Relaxed structures: Im-3m Na(110) on Pnma Ru2Si(010)

6 cells of Na(110) on 2 of Ru2Si(010), with [1-1-1] along [001]; the film is strained by +2.7% and +1.9% in the plane and −1.8% along its normal. The learned potential PET-MAD placed the film on the substrate, for up to three pairs of terminations. DFT then relaxed up to 6 Å on each side of the interface, with the rest of the substrate held and the rest of the film rigid, and the same atoms of each slab alone.

The interface (Na24Ru48Si24), relaxed in r2SCAN+rVV10:
96
Lattice="0 7.3835 0 -10.5207 0 0 0 0 34.56" pbc="T T F"
Si -9.49 0.624 6.623
Ru -6.964 0.62 6.607
Si -4.23 0.624 6.623
Ru -1.704 0.62 6.607
Ru -9.592 3.071 6.606
Si -6.861 3.068 6.623
Ru -4.332 3.071 6.606
Si -1.601 3.068 6.623
Ru -7.814 5.284 6.709
Ru -2.554 5.284 6.709
Ru -10.443 5.795 6.708
Ru -5.182 5.795 6.708
Ru -6.116 4.209 8.583
Ru -0.855 4.209 8.583
Si -8.957 4.337 8.579
Si -3.696 4.337 8.579
Si -6.328 6.739 8.579
Si -1.067 6.739 8.579
Ru -8.748 6.87 8.586
Ru -3.488 6.87 8.586
Ru -5.338 1.59 8.66
Ru -0.078 1.59 8.66
Ru -7.966 2.105 8.66
Ru -2.706 2.105 8.66
Ru -7.026 0.469 10.616
Ru -1.766 0.469 10.616
Si -9.445 0.735 10.606
Si -4.185 0.735 10.606
Si -6.815 2.959 10.605
Si -1.555 2.959 10.605
Ru -9.657 3.223 10.615
Ru -4.396 3.223 10.615
Ru -7.793 5.239 10.592
Ru -2.533 5.239 10.592
Ru -10.423 5.837 10.591
Ru -5.163 5.837 10.591
Ru -5.325 1.554 12.61
Ru -0.069 1.562 12.621
Ru -7.961 2.122 12.624
Ru -2.695 2.141 12.599
Ru -6.122 4.169 12.594
Ru -0.842 4.171 12.605
Si -8.913 4.411 12.604
Si -3.68 4.434 12.586
Si -6.302 6.655 12.601
Si -1.027 6.653 12.598
Ru -8.742 6.9 12.605
Ru -3.483 6.921 12.601
Ru -2.54 5.284 14.519
Ru -5.177 5.783 14.546
Ru -6.983 0.479 14.64
Ru -1.788 0.506 14.596
Si -9.388 0.685 14.622
Si -6.777 3.012 14.606
Si -1.551 3.021 14.64
Ru -9.67 3.221 14.624
Ru -4.364 3.172 14.585
Ru -7.803 5.27 14.57
Ru -10.428 5.815 14.568
Si -4.205 0.648 14.663
Ru -10.5 1.56 16.514
Ru -7.903 2.152 16.491
Si -3.598 4.226 16.525
Ru -5.257 1.625 16.567
Ru -2.617 2.059 16.551
Si -8.947 4.319 16.616
Ru -6.116 4.349 16.599
Ru -0.947 4.383 16.633
Ru -3.554 6.638 16.622
Ru -8.723 6.742 16.649
Si -1.059 6.811 16.554
Si -6.203 6.811 16.656
Na -3.651 0.794 19.148
Na -7.252 1.287 19.123
Na -0.271 2.789 19.126
Na -7.362 5.07 19.155
Na -0.075 6.437 19.199
Na -3.723 4.477 19.284
Na -5.56 2.908 22.139
Na -5.504 6.607 22.15
Na -9.026 0.442 22.207
Na -2.01 1.767 22.235
Na -9.055 4.121 22.229
Na -1.977 5.457 22.237
Na -3.774 0.483 25.11
Na -7.281 1.714 25.11
Na -0.267 2.944 25.11
Na -3.774 4.175 25.11
Na -7.281 5.405 25.11
Na -0.267 6.636 25.11
Na -9.034 0.487 28.013
Na -2.02 1.718 28.013
Na -5.527 2.948 28.013
Na -9.034 4.179 28.013
Na -2.02 5.409 28.013
Na -5.527 6.64 28.013

The strained slab of Im-3m Na(110) alone (Na24), relaxed in r2SCAN+rVV10:
24
Lattice="0 7.3835 0 -10.5207 0 0 0 0 22.4" pbc="T T F"
Na -3.779 0.48 6.932
Na -7.283 1.722 6.923
Na -0.269 2.949 6.927
Na -3.776 4.174 6.925
Na -7.285 5.413 6.928
Na -0.268 6.641 6.92
Na -9.041 0.493 9.69
Na -2.027 1.728 9.696
Na -5.532 2.952 9.693
Na -9.039 4.184 9.695
Na -2.024 5.419 9.69
Na -5.535 6.644 9.698
Na -3.775 0.492 12.635
Na -7.282 1.722 12.635
Na -0.268 2.953 12.635
Na -3.775 4.184 12.635
Na -7.282 5.414 12.635
Na -0.268 6.645 12.635
Na -9.036 0.496 15.539
Na -2.022 1.726 15.539
Na -5.529 2.957 15.539
Na -9.036 4.188 15.539
Na -2.022 5.418 15.539
Na -5.529 6.649 15.539
